Relaxed structures from a DFT study of a Si dangling bond (backed by three C) near the interface of Al2O3 on 4H-SiC(0001)

They can include metastable forms and reference structures, such as a clean host or a free molecule. Learned potentials proposed many of the starting structures, and made any amorphous part.

A reaction's end (Al50C75FH4O81Si75, net moment 1 μB), relaxed in r2SCAN:
286
Lattice="11.0974 0 0 -0.4268 11.0892 0 0.2194 0.2714 24.2736" pbc="T T T"
C 8.176 0.791 0.138
C 10.337 3.109 0.241
C 7.315 3.739 0.238
C 4.284 4.454 0.165
C 6.488 6.666 0.19
C 0.462 8.229 0.154
C 5.601 9.621 0.235
C 0.034 0.133 0.306
C 5.178 1.517 0.311
C 3.472 7.549 0.306
C 8.684 8.916 0.276
C 2.22 2.348 0.356
C 1.304 5.267 0.394
C 9.468 5.99 0.431
C 2.639 10.411 0.53
Si 6.489 0.264 0.811
Si 8.617 2.52 0.796
Si 5.603 3.271 0.838
Si 4.755 6.199 0.756
Si 1.728 7.044 0.85
Si 6.903 8.405 0.804
Si 0.885 9.927 0.847
Si 0.466 1.866 0.889
Si 7.734 5.455 0.886
Si 8.999 10.69 0.886
Si 3.491 1.06 0.951
Si 2.645 4.064 0.994
Si 9.931 7.712 0.971
Si 3.961 9.208 0.999
Si 10.715 4.758 1.066
C 6.469 0.31 2.743
C 8.608 2.53 2.738
C 4.746 6.237 2.712
C 6.916 8.438 2.736
C 3.477 1.082 2.829
C 0.498 1.823 2.792
C 5.603 3.28 2.755
C 2.623 4.042 2.85
C 7.737 5.483 2.786
C 1.765 6.995 2.772
C 9.898 7.719 2.838
C 0.898 9.941 2.778
C 9.014 10.673 2.785
C 10.726 4.76 2.899
C 3.918 9.206 2.861
Si 1.761 0.573 3.413
Si 9.874 1.313 3.4
Si 6.896 2.041 3.366
Si 3.914 2.803 3.436
Si 9.002 4.248 3.431
Si 6.024 5.006 3.385
Si 3.055 5.777 3.41
Si 8.175 7.212 3.405
Si 5.203 7.949 3.389
Si 2.189 8.716 3.419
Si 10.299 9.453 3.424
Si 7.313 10.171 3.389
Si 4.346 10.933 3.429
Si 0.918 3.527 3.466
Si 0.075 6.497 3.459
C 1.765 0.57 5.315
C 9.874 1.317 5.309
C 6.888 2.051 5.284
C 3.906 2.797 5.33
C 0.918 3.527 5.348
C 9.013 4.263 5.327
C 6.026 5.013 5.296
C 3.05 5.762 5.316
C 0.069 6.491 5.345
C 8.171 7.222 5.309
C 5.189 7.957 5.302
C 2.19 8.706 5.322
C 10.302 9.452 5.32
C 7.312 10.177 5.297
C 4.332 10.93 5.321
Si 6.466 0.328 5.915
Si 3.472 1.066 5.933
Si 0.486 1.797 5.94
Si 8.585 2.541 5.93
Si 5.618 3.288 5.923
Si 2.626 4.032 5.944
Si 10.727 4.761 5.947
Si 7.734 5.501 5.928
Si 4.755 6.243 5.933
Si 9.876 7.725 5.934
Si 6.89 8.454 5.923
Si 3.905 9.197 5.925
Si 0.913 9.936 5.94
Si 9.018 10.679 5.924
Si 1.772 6.984 5.954
C 6.46 0.33 7.804
C 3.47 1.065 7.824
C 0.488 1.795 7.831
C 8.581 2.546 7.829
C 5.618 3.295 7.822
C 2.622 4.027 7.838
C 10.725 4.76 7.838
C 7.739 5.508 7.824
C 4.75 6.245 7.835
C 9.873 7.726 7.821
C 6.883 8.46 7.82
C 3.901 9.2 7.831
C 0.916 9.926 7.833
C 9.019 10.68 7.82
C 1.769 6.974 7.85
Si 8.156 0.816 8.441
Si 5.183 1.567 8.428
Si 10.295 3.025 8.442
Si 6.461 6.732 8.449
Si 8.591 8.954 8.44
Si 5.61 9.702 8.441
Si 2.197 2.299 8.451
Si 7.316 3.798 8.473
Si 4.332 4.515 8.454
Si 1.335 5.247 8.476
Si 9.446 6.006 8.454
Si 3.471 7.482 8.47
Si 0.48 8.201 8.465
Si 2.617 10.432 8.463
Si 10.735 11.153 8.453
C 8.143 0.812 10.337
C 5.18 1.58 10.302
C 10.286 3.01 10.324
C 9.45 6.02 10.332
C 8.58 8.956 10.34
C 5.613 9.715 10.35
C 10.74 11.132 10.35
C 2.203 2.302 10.358
C 7.322 3.82 10.409
C 4.33 4.517 10.364
C 1.326 5.23 10.392
C 6.451 6.74 10.355
C 3.465 7.488 10.388
C 0.478 8.183 10.365
C 2.616 10.436 10.377
Si 3.486 1.081 10.946
Si 0.486 1.785 10.918
Si 8.58 2.528 10.906
Si 4.747 6.246 10.918
Si 6.872 8.47 10.891
Si 9.01 10.683 10.931
Si 6.433 0.361 10.975
Si 5.616 3.286 10.965
Si 2.619 4.019 10.966
Si 10.68 4.743 10.965
Si 7.776 5.573 11.044
Si 1.749 6.948 10.988
Si 9.859 7.729 10.977
Si 3.918 9.226 10.981
Si 0.918 9.89 10.99
H 0.516 1.75 12.393
O 10.504 4.666 12.544
F 4.696 6.216 12.547
O 6.268 0.49 12.625
O 3.607 1.158 12.611
O 8.487 2.418 12.568
O 5.585 3.166 12.639
O 2.76 4.005 12.645
O 1.802 6.893 12.646
O 9.698 7.903 12.635
O 6.864 8.375 12.614
O 4.035 9.376 12.612
O 0.905 9.657 12.634
O 9.058 10.716 12.571
O 7.905 5.822 12.66
H 6.025 8.665 13.016
Al 4.299 10.965 13.541
Al 3.953 2.839 13.586
Al 8.154 7.368 13.639
Al 6.93 2.257 13.674
Al 9.378 4.026 13.727
Al 10.129 9.407 13.747
Al 9.584 1.015 13.791
Al 1.893 8.41 13.77
Al 2.588 5.389 13.957
O 10.359 2.579 14.181
O 10.505 11.082 14.424
O 7.721 3.724 14.543
O 7.975 0.991 14.627
O 4.992 1.719 14.603
O 8.635 8.872 14.647
O 2.697 10.08 14.581
O 2.855 7.05 14.74
O 3.917 4.306 14.764
O 0.39 8.641 14.8
O 2.063 1.691 14.857
Al 1.134 11.064 14.867
O 1.253 4.555 14.952
Al 0.736 2.807 15.104
O 9.726 5.215 15.06
O 5.224 10.335 15.09
O 7.561 6.787 15.264
Al 7.836 5.079 15.731
Al 6.678 11.151 15.811
Al 0.114 5.503 15.962
Al 3.864 9.553 16.035
Al 4.669 1.363 16.299
Al 8.082 8.365 16.302
Al 4.416 4.364 16.455
Al 2.884 7.143 16.506
Al 0.383 8.578 16.64
O 0.626 10.63 16.589
O 11.014 2.382 16.667
O 6.209 4.309 16.694
O 1.006 6.85 16.659
O 4.567 7.97 16.751
O 6.34 1.349 16.854
O 2.336 8.846 16.856
O 7.403 10.026 16.936
O 3.494 11.041 17.006
O 9.696 8.438 17.14
O 4.016 2.755 17.19
O 8.761 5.026 17.309
O 3.243 5.508 17.257
Al 0.273 0.895 17.524
Al 6.844 2.882 17.648
O 0.254 4.711 17.592
Al 9.953 3.566 17.719
O 7.214 7.484 17.79
O 8.516 2.504 17.914
Al 1.955 10.413 17.868
O 1.873 1.058 18.333
Al 1.798 5.199 18.349
Al 5.417 7.761 18.334
Al 8.52 6.415 18.39
O 9.71 11.278 18.53
O 0.606 8.971 18.577
Al 3.217 2.137 18.658
Al 7.157 10.28 18.733
O 5.571 9.531 18.911
Al 9.941 8.933 18.952
O 2.262 3.593 19.148
O 10.427 2.802 19.3
O 6.206 3.346 19.312
Al 9.143 1.45 19.377
O 5.519 6.206 19.441
O 9.758 7.169 19.401
O 2.621 9.997 19.443
O 7.362 0.806 19.54
O 4.551 1.139 19.527
O 3.741 7.815 19.506
O 1.601 6.407 19.634
Al 1.974 8.262 19.636
O 8.335 9.377 19.677
Al 4.266 10.405 19.731
O 8.197 5.358 19.788
Al 6.554 4.938 19.986
Al 0.831 3.063 20.089
Al 5.935 1.98 20.436
Al 4.428 6.812 20.749
Al 9.377 6.222 20.933
O 1.308 1.628 20.95
O 9.57 1.014 21.145
O 10.463 9.637 21.105
O 0.637 4.36 21.201
Al 1.457 6.007 21.439
Al 11.222 0.325 21.521
O 4.362 2.668 21.51
O 1.752 8.341 21.471
Al 8.555 9.176 21.475
O 4.411 10.151 21.482
O 3.388 5.594 21.572
O 8.212 7.373 21.665
O 5.618 7.737 21.737
O 7.182 2.262 21.811
O 6.457 5.032 21.802
O 10.878 6.805 21.768
Al 2.839 1.609 21.922
O 7.187 10.246 22.006
O 9.218 4.65 22.067
Al 2.858 9.537 22.248
O 2.089 11.061 22.322
Al 8.256 0.84 22.383
Al 0.035 8.463 22.447
Al 6.818 6.721 22.511
Al 7.661 3.874 22.559
Al 3.918 4.152 22.578
Al 5.623 9.417 22.556
Al 10.85 4.287 22.76
O 9.357 9.097 23.142
O 11.111 0.553 23.192
O 2.595 2.878 23.157
O 1.243 5.347 23.238
O 3.744 8.358 23.213
H 5.363 1.779 23.489
H 9.736 6.312 23.617

A reaction's end (Al50C75FH4O81Si75, net moment 1 μB), relaxed in r2SCAN:
286
Lattice="11.0974 0 0 -0.4268 11.0892 0 0.2194 0.2714 24.2736" pbc="T T T"
C 8.167 0.779 0.12
C 10.317 3.059 0.211
C 7.306 3.729 0.207
C 4.272 4.42 0.171
C 6.475 6.639 0.221
C 0.427 8.188 0.204
C 5.574 9.611 0.175
C 0.046 0.071 0.293
C 5.165 1.499 0.31
C 3.419 7.494 0.272
C 8.667 8.895 0.256
C 2.577 10.457 0.281
C 2.204 2.316 0.372
C 1.282 5.215 0.366
C 9.449 5.961 0.419
Si 6.474 0.247 0.798
Si 8.597 2.502 0.784
Si 5.599 3.253 0.834
Si 4.73 6.171 0.759
Si 6.88 8.383 0.784
Si 0.448 1.821 0.878
Si 7.721 5.432 0.896
Si 1.693 6.996 0.858
Si 3.912 9.189 0.895
Si 0.862 9.878 0.88
Si 8.989 10.665 0.852
Si 3.481 1.054 0.977
Si 2.628 4.036 0.994
Si 10.694 4.721 1.04
Si 9.903 7.681 0.982
C 6.46 0.281 2.72
C 8.592 2.506 2.72
C 5.595 3.253 2.743
C 4.727 6.21 2.7
C 6.897 8.424 2.708
C 3.464 1.043 2.821
C 0.482 1.788 2.774
C 2.609 4.01 2.841
C 7.724 5.456 2.783
C 1.741 6.951 2.768
C 9.872 7.691 2.837
C 3.881 9.189 2.77
C 0.905 9.909 2.773
C 9.013 10.652 2.752
C 10.709 4.725 2.873
Si 1.747 0.543 3.412
Si 9.861 1.288 3.389
Si 6.884 2.013 3.359
Si 3.905 2.775 3.428
Si 8.988 4.219 3.425
Si 6.01 4.981 3.38
Si 3.038 5.744 3.408
Si 8.151 7.189 3.4
Si 5.177 7.933 3.351
Si 2.178 8.676 3.404
Si 10.29 9.426 3.413
Si 7.307 10.147 3.372
Si 4.335 10.896 3.406
Si 0.901 3.496 3.453
Si 0.051 6.462 3.453
C 1.754 0.544 5.303
C 9.864 1.288 5.292
C 6.877 2.018 5.27
C 3.896 2.767 5.311
C 0.905 3.498 5.33
C 9.001 4.232 5.313
C 6.014 4.984 5.281
C 3.038 5.731 5.302
C 0.05 6.459 5.33
C 8.151 7.199 5.294
C 5.17 7.937 5.264
C 2.182 8.675 5.299
C 10.292 9.427 5.302
C 7.303 10.15 5.275
C 4.32 10.896 5.295
Si 6.454 0.293 5.91
Si 3.464 1.038 5.921
Si 0.475 1.772 5.934
Si 8.575 2.51 5.923
Si 5.608 3.259 5.914
Si 2.615 4.001 5.932
Si 10.714 4.73 5.941
Si 7.723 5.474 5.917
Si 4.745 6.219 5.915
Si 1.758 6.953 5.938
Si 9.86 7.699 5.924
Si 6.872 8.43 5.911
Si 3.892 9.168 5.915
Si 0.903 9.907 5.927
Si 9.006 10.653 5.916
C 6.444 0.291 7.798
C 3.464 1.043 7.806
C 0.48 1.772 7.819
C 8.572 2.511 7.813
C 5.612 3.264 7.803
C 2.614 3.998 7.818
C 10.716 4.73 7.823
C 7.734 5.482 7.8
C 4.747 6.22 7.807
C 1.756 6.945 7.821
C 9.862 7.703 7.803
C 6.869 8.431 7.803
C 3.886 9.172 7.813
C 0.906 9.901 7.811
C 9.003 10.654 7.805
Si 8.136 0.785 8.441
Si 5.176 1.535 8.426
Si 2.192 2.273 8.448
Si 10.283 2.997 8.439
Si 7.315 3.773 8.449
Si 4.326 4.492 8.431
Si 9.439 5.982 8.439
Si 6.457 6.704 8.445
Si 3.461 7.446 8.444
Si 0.473 8.175 8.447
Si 8.574 8.928 8.438
Si 2.606 10.415 8.448
Si 10.72 11.129 8.434
Si 1.329 5.22 8.455
Si 5.593 9.657 8.451
C 8.111 0.779 10.341
C 5.178 1.549 10.302
C 10.27 2.984 10.322
C 4.327 4.481 10.328
C 9.458 5.999 10.31
C 6.47 6.701 10.34
C 3.445 7.446 10.344
C 0.481 8.165 10.341
C 8.566 8.934 10.325
C 10.722 11.116 10.318
C 2.197 2.282 10.362
C 7.328 3.798 10.362
C 1.33 5.205 10.36
C 5.578 9.645 10.361
C 2.602 10.434 10.353
Si 0.474 1.76 10.908
Si 8.552 2.502 10.905
Si 5.631 3.269 10.909
Si 10.694 4.727 10.94
Si 4.756 6.217 10.933
Si 3.858 9.168 10.942
Si 8.992 10.659 10.911
Si 6.395 0.283 10.989
Si 3.49 1.075 10.973
Si 2.624 4.005 10.952
Si 7.792 5.537 11.03
Si 1.746 6.92 10.967
Si 9.861 7.719 10.955
Si 6.867 8.418 10.976
Si 0.901 9.884 10.954
H 0.504 1.707 12.382
O 10.597 4.688 12.525
O 9.063 10.741 12.546
O 6.152 0.275 12.616
O 8.432 2.447 12.566
O 5.639 3.228 12.575
O 2.784 4.033 12.631
O 1.824 6.878 12.63
O 9.754 7.897 12.612
O 6.913 8.267 12.606
O 3.713 9.265 12.587
O 0.87 9.688 12.598
O 3.647 1.178 12.656
O 8.014 5.716 12.66
Al 4.2 10.823 13.471
Al 4.068 2.986 13.561
Al 8.186 7.399 13.569
H 5.918 8.37 13.6
Al 9.564 1.071 13.746
Al 9.393 4.132 13.676
Al 1.997 8.488 13.69
Al 10.165 9.461 13.69
Al 6.915 2.433 13.79
Al 2.539 5.45 13.941
O 10.344 2.638 14.124
O 10.474 11.142 14.408
F 5.401 8.366 14.461
O 7.966 1.063 14.609
O 7.776 3.81 14.595
O 8.694 8.919 14.603
O 2.714 10.14 14.599
O 5.212 2.127 14.664
O 3.947 4.468 14.714
O 2.821 7.099 14.746
O 0.457 8.788 14.782
O 2.029 1.676 14.908
Al 1.081 11.059 14.898
O 1.274 4.556 14.972
Al 0.713 2.809 15.069
O 9.793 5.255 15.052
O 7.671 6.821 15.238
O 5.051 10.752 15.231
Al 7.965 5.152 15.751
Al 6.703 11.255 15.817
Al 0.153 5.499 16.002
Al 3.817 9.641 16.086
Al 4.781 1.338 16.195
Al 8.127 8.398 16.212
Al 4.459 4.401 16.402
Al 2.829 7.184 16.507
O 10.932 2.404 16.63
Al 0.357 8.631 16.613
O 0.556 10.696 16.634
O 0.961 6.907 16.654
O 6.255 4.418 16.764
O 2.282 8.913 16.842
O 6.421 1.423 16.933
O 4.483 8.038 16.9
O 7.346 10.03 16.89
O 4.074 2.77 17.093
O 3.432 11.154 17.07
O 9.682 8.473 17.154
O 8.919 5.091 17.323
O 3.261 5.54 17.259
Al 0.208 0.968 17.578
O 0.371 4.698 17.649
Al 6.846 2.984 17.714
O 7.274 7.455 17.708
Al 10.046 3.587 17.768
Al 1.895 10.457 17.872
O 8.527 2.667 18.124
Al 5.618 7.792 18.231
O 1.817 1.123 18.397
Al 1.909 5.16 18.419
Al 8.641 6.504 18.358
Al 3.298 2.096 18.523
O 9.622 11.229 18.54
O 0.568 9.077 18.625
Al 7.122 10.328 18.689
O 5.546 9.5 18.903
Al 9.888 9.088 18.983
O 10.652 2.598 19.224
O 2.417 3.548 19.19
Al 9.142 1.478 19.413
O 6.15 3.473 19.369
O 9.822 7.252 19.425
O 2.675 10.011 19.368
O 4.601 1.193 19.477
O 5.356 6.468 19.53
O 7.369 0.823 19.567
O 8.173 9.296 19.613
O 1.7 6.434 19.68
Al 4.295 10.478 19.669
O 8.129 5.522 19.758
Al 1.775 8.419 19.832
Al 6.471 5.127 19.95
Al 1.048 2.812 20.084
Al 5.918 2.048 20.453
O 3.38 8.135 20.6
Al 9.433 6.285 20.918
O 10.198 9.708 20.941
O 1.525 1.352 21.045
Al 4.419 6.896 21.072
O 9.621 1.172 21.207
O 0.697 4.158 21.169
Al 1.507 5.8 21.419
Al 8.514 9.184 21.407
O 4.508 10.333 21.437
Al 11.157 0.263 21.489
O 1.359 9.081 21.522
O 4.431 2.551 21.611
O 3.423 5.467 21.602
O 11.024 6.834 21.73
O 8.285 7.392 21.715
O 7.206 2.34 21.793
O 6.451 5.147 21.787
O 5.729 7.883 21.858
O 9.258 4.678 22.003
Al 3.021 9.331 22.034
O 7.271 10.361 21.969
Al 2.993 1.434 22.119
Al 8.26 0.943 22.379
Al 7.662 3.955 22.515
Al -0.007 8.511 22.529
Al 5.752 9.603 22.481
Al 3.938 4.057 22.612
Al 6.884 6.786 22.568
Al 10.853 4.175 22.714
O 2.75 10.953 23.033
O 0.382 0.343 23.143
O 3.513 8.032 23.116
O 9.367 9.142 23.115
O 2.602 2.809 23.171
O 1.227 5.24 23.21
H 5.359 1.762 23.49
H 9.722 6.277 23.605

A reaction's end (Al50C75FH4O81Si75, net moment 1 μB), relaxed in r2SCAN:
286
Lattice="11.0974 0 0 -0.4268 11.0892 0 0.2194 0.2714 24.2736" pbc="T T T"
C 8.166 0.783 0.119
C 10.315 3.066 0.218
C 7.302 3.733 0.211
C 4.27 4.425 0.172
C 6.473 6.642 0.221
C 0.426 8.193 0.204
C 5.574 9.614 0.176
C 0.045 0.076 0.29
C 5.163 1.503 0.311
C 3.418 7.499 0.275
C 8.665 8.9 0.259
C 2.576 10.463 0.281
C 2.202 2.323 0.374
C 1.28 5.222 0.374
C 9.448 5.965 0.424
Si 6.473 0.252 0.8
Si 8.594 2.507 0.789
Si 5.596 3.257 0.839
Si 4.728 6.176 0.762
Si 6.879 8.386 0.788
Si 0.446 1.826 0.88
Si 7.719 5.436 0.9
Si 1.692 7.003 0.864
Si 3.912 9.194 0.897
Si 0.861 9.883 0.88
Si 8.988 10.669 0.853
Si 3.48 1.059 0.979
Si 2.626 4.042 0.999
Si 10.693 4.727 1.049
Si 9.902 7.685 0.985
C 6.458 0.284 2.722
C 8.588 2.51 2.723
C 5.591 3.257 2.747
C 4.724 6.213 2.704
C 6.894 8.426 2.711
C 3.461 1.046 2.823
C 0.479 1.791 2.776
C 2.606 4.013 2.845
C 7.72 5.459 2.787
C 1.739 6.955 2.772
C 9.869 7.694 2.84
C 3.879 9.192 2.773
C 0.903 9.913 2.773
C 9.011 10.655 2.753
C 10.706 4.729 2.88
Si 1.744 0.546 3.415
Si 9.857 1.291 3.392
Si 6.88 2.017 3.363
Si 3.902 2.777 3.433
Si 8.984 4.223 3.431
Si 6.006 4.984 3.387
Si 3.035 5.748 3.414
Si 8.148 7.192 3.406
Si 5.174 7.935 3.357
Si 2.175 8.679 3.409
Si 10.287 9.429 3.416
Si 7.304 10.149 3.375
Si 4.333 10.898 3.41
Si 0.899 3.5 3.458
Si 0.049 6.466 3.459
C 1.749 0.545 5.304
C 9.858 1.291 5.293
C 6.872 2.021 5.273
C 3.892 2.768 5.316
C 0.901 3.5 5.334
C 8.995 4.236 5.319
C 6.009 4.987 5.287
C 3.034 5.733 5.308
C 0.047 6.462 5.335
C 8.147 7.2 5.3
C 5.167 7.938 5.27
C 2.179 8.677 5.303
C 10.288 9.429 5.303
C 7.299 10.151 5.279
C 4.317 10.896 5.298
Si 6.45 0.295 5.912
Si 3.46 1.038 5.925
Si 0.469 1.773 5.935
Si 8.569 2.513 5.928
Si 5.603 3.261 5.92
Si 2.611 4.003 5.938
Si 10.71 4.733 5.946
Si 7.717 5.477 5.927
Si 4.741 6.221 5.927
Si 1.754 6.955 5.945
Si 9.856 7.701 5.929
Si 6.868 8.431 5.922
Si 3.889 9.169 5.922
Si 0.899 9.908 5.931
Si 9.002 10.654 5.918
C 6.44 0.294 7.798
C 3.458 1.038 7.807
C 0.472 1.771 7.817
C 8.564 2.515 7.818
C 5.604 3.266 7.809
C 2.609 3.998 7.823
C 10.71 4.732 7.828
C 7.726 5.483 7.812
C 4.74 6.22 7.82
C 1.752 6.946 7.829
C 9.857 7.702 7.806
C 6.863 8.43 7.816
C 3.883 9.17 7.819
C 0.902 9.9 7.814
C 8.999 10.655 7.804
Si 8.134 0.785 8.441
Si 5.17 1.537 8.426
Si 2.185 2.271 8.444
Si 10.277 2.998 8.439
Si 4.319 4.49 8.446
Si 9.432 5.983 8.448
Si 8.572 8.929 8.443
Si 10.716 11.128 8.435
Si 7.304 3.773 8.463
Si 1.323 5.22 8.464
Si 6.449 6.702 8.465
Si 3.455 7.447 8.458
Si 0.467 8.174 8.451
Si 5.589 9.663 8.461
Si 2.604 10.407 8.454
C 8.114 0.78 10.338
C 5.167 1.552 10.298
C 2.189 2.275 10.349
C 10.265 2.984 10.319
C 4.319 4.492 10.342
C 9.447 5.999 10.319
C 0.474 8.162 10.344
C 8.567 8.934 10.32
C 10.72 11.114 10.318
C 7.312 3.794 10.383
C 1.32 5.202 10.371
C 6.452 6.693 10.367
C 3.439 7.439 10.36
C 5.582 9.666 10.367
C 2.606 10.415 10.357
Si 0.469 1.758 10.903
Si 8.551 2.501 10.901
Si 5.608 3.265 10.94
Si 10.681 4.724 10.947
Si 4.737 6.229 10.944
Si 8.993 10.654 10.915
Si 6.399 0.303 10.983
Si 3.477 1.058 10.95
Si 2.613 3.993 10.956
Si 7.782 5.536 11.046
Si 1.734 6.92 10.975
Si 9.853 7.72 10.963
Si 6.864 8.428 10.996
Si 3.881 9.159 10.983
Si 0.901 9.881 10.953
H 5.273 7.925 12.214
H 0.502 1.712 12.378
O 10.563 4.668 12.529
O 6.182 0.371 12.618
O 3.606 1.156 12.624
O 8.436 2.44 12.563
O 5.59 3.171 12.612
O 2.741 3.98 12.635
F 4.551 5.993 12.569
O 1.823 6.888 12.637
O 9.762 7.891 12.619
O 6.985 8.345 12.613
O 3.699 9.318 12.634
O 0.872 9.687 12.599
O 9.079 10.737 12.55
O 7.995 5.717 12.677
Al 4.239 10.895 13.515
Al 3.962 2.87 13.576
Al 8.16 7.421 13.577
Al 6.902 2.339 13.732
Al 9.351 4.102 13.668
Al 2.012 8.506 13.679
Al 10.195 9.443 13.691
Al 9.576 1.05 13.757
Al 2.621 5.451 13.898
O 10.333 2.628 14.136
O 10.505 11.137 14.408
O 7.966 1.023 14.604
O 5.089 1.86 14.617
O 7.729 3.761 14.589
O 8.73 8.908 14.627
O 2.715 10.192 14.626
O 3.933 4.363 14.742
O 2.898 7.114 14.728
O 0.482 8.755 14.779
O 2.059 1.736 14.856
O 1.283 4.592 14.937
Al 1.115 11.109 14.881
Al 0.72 2.849 15.041
O 9.762 5.231 15.053
O 5.177 10.421 15.135
O 7.629 6.827 15.243
Al 7.93 5.135 15.728
Al 6.688 11.174 15.777
Al 0.152 5.516 15.957
Al 3.836 9.618 16.07
Al 8.158 8.391 16.227
Al 4.738 1.389 16.269
Al 4.44 4.408 16.422
Al 2.848 7.175 16.486
O 10.977 2.408 16.623
O 0.987 6.903 16.636
Al 0.384 8.63 16.603
O 0.602 10.706 16.615
O 6.234 4.392 16.753
O 4.537 8.005 16.832
O 6.405 1.393 16.882
O 2.32 8.897 16.855
O 7.379 10.02 16.904
O 3.492 11.122 17.041
O 4.061 2.789 17.148
O 9.714 8.47 17.154
O 8.874 5.062 17.317
O 3.257 5.546 17.267
Al 0.243 0.967 17.565
O 0.343 4.721 17.621
Al 6.858 2.956 17.686
Al 10.041 3.581 17.735
O 7.298 7.451 17.72
Al 1.93 10.458 17.858
O 8.537 2.624 18.073
Al 5.633 7.781 18.209
O 1.857 1.12 18.378
Al 1.871 5.189 18.404
Al 8.645 6.475 18.36
O 9.669 11.232 18.542
Al 3.285 2.137 18.593
O 0.586 9.079 18.616
Al 7.126 10.315 18.685
O 5.548 9.486 18.891
Al 9.904 9.078 18.975
O 10.639 2.623 19.22
O 2.378 3.578 19.204
Al 9.155 1.467 19.392
O 6.169 3.461 19.352
O 9.826 7.24 19.419
O 2.691 10.017 19.363
O 7.373 0.818 19.549
O 4.607 1.195 19.477
O 5.363 6.459 19.516
O 8.193 9.304 19.611
O 1.69 6.448 19.68
Al 4.31 10.475 19.671
O 8.137 5.507 19.767
Al 1.785 8.426 19.828
Al 6.477 5.116 19.943
Al 1.013 2.846 20.107
Al 5.928 2.049 20.45
O 3.39 8.137 20.594
Al 9.434 6.286 20.922
O 1.518 1.372 21.037
O 10.21 9.702 20.95
Al 4.426 6.894 21.059
O 9.62 1.169 21.195
O 0.674 4.185 21.183
Al 1.503 5.817 21.425
Al 8.519 9.186 21.407
O 4.517 10.333 21.436
Al 11.157 0.267 21.484
O 1.37 9.082 21.518
O 4.424 2.561 21.6
O 3.42 5.474 21.599
O 11.02 6.844 21.736
O 8.282 7.396 21.71
O 7.207 2.339 21.79
O 6.444 5.145 21.782
O 5.73 7.882 21.853
O 9.248 4.689 22.017
Al 3.028 9.333 22.035
O 7.272 10.362 21.964
Al 2.986 1.443 22.121
Al 8.264 0.944 22.377
Al 7.657 3.956 22.519
Al -0.006 8.524 22.526
Al 5.757 9.601 22.484
Al 3.936 4.066 22.613
Al 6.884 6.785 22.567
Al 10.843 4.199 22.732
O 2.751 10.96 23.029
O 0.382 0.351 23.139
O 3.515 8.038 23.119
O 9.363 9.146 23.117
O 2.6 2.817 23.172
O 1.227 5.252 23.218
H 5.358 1.766 23.491
H 9.719 6.285 23.61
